Relaxed crystal structures

Zn3Cr3O8 (R-3m), relaxed in r2SCAN+rVV10:
{"group": "R-3m", "cell": {"a": 5.878, "c": 14.384}, "sites": [["Zn", "3a", 0, 0, 0], ["Zn", "6c", 0, 0, 0.3781], ["Cr", "9d", 0.5, 0, 0.5], ["O", "6c", 0, 0, 0.24], ["O", "18h", 0.1545, 0.8455, 0.0933]]}

V5O9 (P-1), relaxed in r2SCAN+rVV10:
{"group": "P-1", "cell": {"a": 5.468, "b": 6.965, "c": 8.346, "alpha": 69.4, "beta": 74.99, "gamma": 70.65}, "sites": [["V", "1a", 0, 0, 0], ["V", "1c", 0, 0.5, 0], ["V", "2i", 0.2766, 0.1784, 0.5765], ["V", "2i", 0.2799, 0.6769, 0.5783], ["V", "2i", 0.3419, 0.6656, 0.2022], ["V", "2i", 0.3503, 0.1575, 0.2047], ["O", "2i", 0.027, 0.6872, 0.7595], ["O", "2i", 0.0602, 0.7038, 0.4186], ["O", "2i", 0.0876, 0.6919, 0.0797], ["O", "2i", 0.2593, 0.9655, 0.1386], ["O", "2i", 0.2843, 0.9906, 0.8], ["O", "2i", 0.3111, 0.9697, 0.4595], ["O", "2i", 0.3755, 0.3492, 0.9778], ["O", "2i", 0.4063, 0.3504, 0.3236], ["O", "2i", 0.4188, 0.3654, 0.6343]]}
